Relaxed surfaces of TlFrPtSb2 (Cmcm)

Miller indices refer to the conventional cell with roughly a = 7.5 Å, b = 13.8 Å, c = 6.7 Å. A slab's termination, or an adsorbate's site, needn't be the most stable one. Unless it was free, the lattice is the bulk crystal's, which may come from another functional.

A (010) slab (4 Fr, 4 Pt, 8 Sb and 4 Tl atoms), relaxed in r2SCAN with the first 8 atoms held:
20
Lattice="7.0421 0 0 0 7.8329 0 0 0 28.0789" pbc="T T F"
Sb 1.761 1.403 12.102
Sb 1.761 6.43 12.102
Fr 5.282 3.916 12.198
Tl 5.282 0 12.906
Tl 1.761 3.916 15.173
Fr 1.761 0 15.881
Sb 5.282 2.514 15.977
Sb 5.282 5.319 15.977
Tl 1.761 0 8.483
Fr 1.761 3.916 8.953
Sb 5.282 1.389 9.119
Sb 5.282 6.444 9.119
Pt 3.555 0 10.655
Pt 7.008 0 10.655
Pt 0.034 3.916 17.424
Pt 3.487 3.916 17.424
Sb 1.761 2.528 18.96
Sb 1.761 5.305 18.96
Fr 5.282 0 19.126
Tl 5.282 3.916 19.596
